Relaxed structures: Pmmn Ag3Sn(100) on I41md NbP(101)

2 cells of Ag3Sn(100) on 3 of NbP(101), with [011] along [1-3-1]; the film is strained by −1.4% and −3.2% in the plane and +3.0% along its normal. The learned potential PET-MAD placed the film on the substrate, for up to three pairs of terminations. DFT then relaxed up to 6 Å on each side of the interface, with the rest of the substrate held and the rest of the film rigid, and the same atoms of each slab alone.

The interface (30 Ag, 24 Nb, 24 P and 10 Sn atoms), relaxed in r2SCAN+rVV10:
88
Lattice="-5.0015 -5.9381 0 5.0015 -5.9381 0 0 0 38.4" pbc="T T F"
P -3.346 -4.17 7.239
P -0.012 -4.17 7.239
P 3.323 -4.17 7.239
Nb -3.331 -6.245 8.443
Nb 0.003 -6.245 8.443
Nb 3.337 -6.245 8.443
Nb 0 -9.576 9.088
Nb -1.667 -3.638 9.088
Nb 1.667 -3.638 9.088
P -1.666 -7.706 9.591
P 1.669 -7.706 9.591
P 0.001 -1.768 9.591
P -3.335 -4.957 10.475
P -0.001 -4.957 10.475
P 3.333 -4.957 10.475
Nb -3.333 -7.276 11.505
Nb 0.001 -7.276 11.505
Nb 3.336 -7.276 11.505
Nb 0.002 -10.465 12.317
Nb -1.665 -4.527 12.317
Nb 1.669 -4.527 12.317
P -1.667 -8.643 12.841
P 1.667 -8.643 12.841
P 0 -2.705 12.841
P -3.334 -5.908 13.641
P 0 -5.908 13.641
P 3.334 -5.908 13.641
Nb -0.002 -8.195 14.72
Nb -1.668 -2.258 14.719
Nb 1.666 -2.265 14.706
Nb 0.003 -11.405 15.511
Nb -1.672 -5.465 15.511
Nb 1.665 -5.471 15.502
P -1.672 -9.574 16.039
P 1.664 -9.562 16.042
P 0 -3.638 16.041
P -3.338 -6.865 16.83
P 3.326 -6.842 16.849
P 0.005 -6.836 16.852
Nb -0.022 -9.116 17.891
Nb -1.655 -3.178 17.89
Nb 1.662 -3.209 17.882
Nb -1.69 -6.429 18.625
Nb 1.677 -6.331 18.618
Nb 0.021 -0.479 18.62
P -3.334 -4.627 18.985
P -0.057 -4.617 19.188
P 3.373 -4.616 19.175
Sn 1.528 -8.179 20.661
Sn -3.436 -7.739 20.76
Ag -0.935 -3.289 21.245
Ag -1.014 -9.17 21.25
Ag 3.861 -6.374 21.329
Ag 1.54 -4.747 21.338
Ag -0.91 -6.314 21.448
Ag -3.521 -4.959 21.441
Ag -2.636 -3.237 23.611
Ag 2.334 -3.233 23.648
Sn -0.204 -10.712 23.731
Ag 2.318 -6.279 23.733
Sn -0.164 -4.774 23.745
Ag -0.172 -1.796 23.679
Ag -0.159 -7.782 23.758
Ag -2.656 -6.279 23.789
Ag -1.016 -9.253 26.191
Sn 1.506 -7.761 26.19
Ag -1.02 -6.269 26.189
Ag 3.981 -6.269 26.189
Ag -3.485 -4.792 26.19
Ag 1.517 -4.792 26.19
Ag -1.016 -3.315 26.191
Sn 1.506 -1.822 26.19
Sn -0.222 -10.728 28.64
Sn -0.222 -4.79 28.64
Ag -0.18 -7.76 28.661
Ag -2.701 -6.313 28.668
Ag 2.301 -6.313 28.668
Ag -2.701 -3.269 28.667
Ag 2.3 -3.269 28.667
Ag -0.18 -1.822 28.661
Ag -0.991 -9.236 31.075
Ag -0.992 -6.283 31.076
Ag 4.01 -6.283 31.076
Ag -3.475 -4.791 31.094
Ag 1.526 -4.791 31.094
Ag -0.991 -3.298 31.075
Sn 1.532 -7.758 31.328
Sn 1.532 -1.819 31.328

The strained slab of Pmmn Ag3Sn(100) alone (30 Ag and 10 Sn atoms), relaxed in r2SCAN+rVV10:
40
Lattice="-5.0015 -5.9381 0 5.0015 -5.9381 0 0 0 24" pbc="T T F"
Sn -3.38 -7.727 6.974
Sn 1.622 -7.727 6.974
Ag -0.917 -9.21 7.076
Ag -0.917 -6.244 7.075
Ag 4.085 -6.245 7.076
Ag -3.422 -4.758 7.052
Ag 1.579 -4.758 7.051
Ag -0.917 -3.272 7.077
Sn -0.211 -10.697 9.492
Ag -0.145 -7.728 9.545
Ag -2.656 -6.28 9.513
Ag 2.345 -6.28 9.513
Sn -0.211 -4.759 9.492
Ag -2.656 -3.236 9.514
Ag 2.346 -3.237 9.514
Ag -0.145 -1.789 9.546
Ag -1.004 -9.219 12.001
Sn -3.484 -7.727 12
Sn 1.518 -7.727 12
Ag -1.008 -6.235 11.999
Ag 3.993 -6.235 11.999
Ag -3.472 -4.758 12.001
Ag 1.529 -4.758 12.001
Ag -1.004 -3.281 12.001
Sn -0.21 -10.694 14.45
Ag -0.168 -7.726 14.472
Ag -2.688 -6.279 14.479
Ag 2.313 -6.279 14.479
Sn -0.21 -4.756 14.45
Ag -2.689 -3.236 14.478
Ag 2.312 -3.236 14.478
Ag -0.168 -1.788 14.472
Ag -0.979 -9.203 16.885
Ag -0.98 -6.25 16.887
Ag 4.022 -6.25 16.887
Ag -3.463 -4.757 16.904
Ag 1.538 -4.757 16.904
Ag -0.979 -3.265 16.885
Sn -3.457 -7.724 17.138
Sn 1.544 -7.724 17.138

The interface (30 Ag, 24 Nb, 24 P and 10 Sn atoms), relaxed in r2SCAN+rVV10:
88
Lattice="-5.0015 -5.9381 0 5.0015 -5.9381 0 0 0 38.4" pbc="T T F"
Nb -3.335 -6.092 7.436
Nb 0 -6.092 7.436
Nb 3.334 -6.092 7.436
Nb 0.003 -9.603 8.125
Nb -1.664 -3.665 8.125
Nb 1.67 -3.665 8.125
P -1.666 -7.694 8.392
P 1.668 -7.694 8.392
P 0.001 -1.756 8.392
P -3.333 -4.901 9.483
P 0.001 -4.901 9.483
P 3.335 -4.901 9.483
Nb -3.333 -7.252 10.386
Nb 0.001 -7.252 10.386
Nb 3.336 -7.252 10.386
Nb 0.002 -10.429 11.284
Nb -1.665 -4.49 11.284
Nb 1.669 -4.49 11.284
P -1.668 -8.581 11.76
P 1.667 -8.581 11.76
P 0 -2.643 11.76
P -3.334 -5.908 12.571
P 0 -5.908 12.571
P 3.334 -5.908 12.571
Nb 0 -8.206 13.636
Nb -1.667 -2.268 13.636
Nb 1.667 -2.268 13.636
Nb 1.67 -5.488 14.445
Nb -0.003 -11.422 14.452
Nb -1.665 -5.486 14.452
P -0.002 -3.654 14.949
P -1.664 -9.589 14.95
P 1.666 -9.589 14.966
P -3.335 -6.861 15.768
P 0.008 -6.86 15.785
P 3.329 -6.859 15.783
Nb -0.014 -9.144 16.843
Nb -1.651 -3.202 16.838
Nb 1.668 -3.226 16.819
Nb 1.667 -6.479 17.68
Nb -1.652 -6.423 17.658
Nb -0.011 -0.486 17.655
P -3.331 -4.564 18.083
P 0.016 -4.597 18.111
P 3.318 -4.604 18.11
P -3.334 -7.791 18.855
P -0.062 -7.862 18.984
P -1.598 -1.93 18.978
Sn 1.661 -4.484 20.37
Sn -3.345 -4.702 20.659
Ag 1.661 -7.434 20.911
Ag -0.941 -6.105 20.917
Ag 4.216 -6.071 20.895
Ag -0.776 -9.107 21.137
Ag -0.959 -3.16 21.131
Ag -3.352 -7.687 21.269
Ag 2.53 -6.078 23.314
Ag 0.005 -10.623 23.421
Sn 0.051 -7.539 23.437
Ag 0.005 -4.623 23.403
Ag -2.459 -6.098 23.456
Ag -2.539 -3.169 23.492
Ag 2.568 -3.196 23.523
Sn -0.028 -1.688 23.511
Ag -0.838 -9.104 25.919
Ag -3.302 -7.627 25.921
Ag 1.699 -7.627 25.921
Ag -0.834 -6.15 25.921
Ag 4.167 -6.15 25.921
Sn -3.314 -4.657 25.92
Sn 1.688 -4.657 25.92
Ag -0.838 -3.166 25.919
Ag 0.003 -10.595 28.392
Sn -0.04 -7.625 28.37
Ag -2.519 -6.104 28.398
Ag 2.482 -6.104 28.398
Ag 0.003 -4.657 28.392
Ag -2.518 -3.21 28.398
Ag 2.483 -3.21 28.398
Sn -0.04 -1.687 28.37
Ag -0.809 -9.118 30.807
Ag -3.293 -7.626 30.824
Ag 1.708 -7.626 30.824
Ag -0.809 -6.133 30.805
Ag 4.193 -6.133 30.805
Ag -0.81 -3.18 30.807
Sn -3.287 -4.654 31.058
Sn 1.714 -4.655 31.058
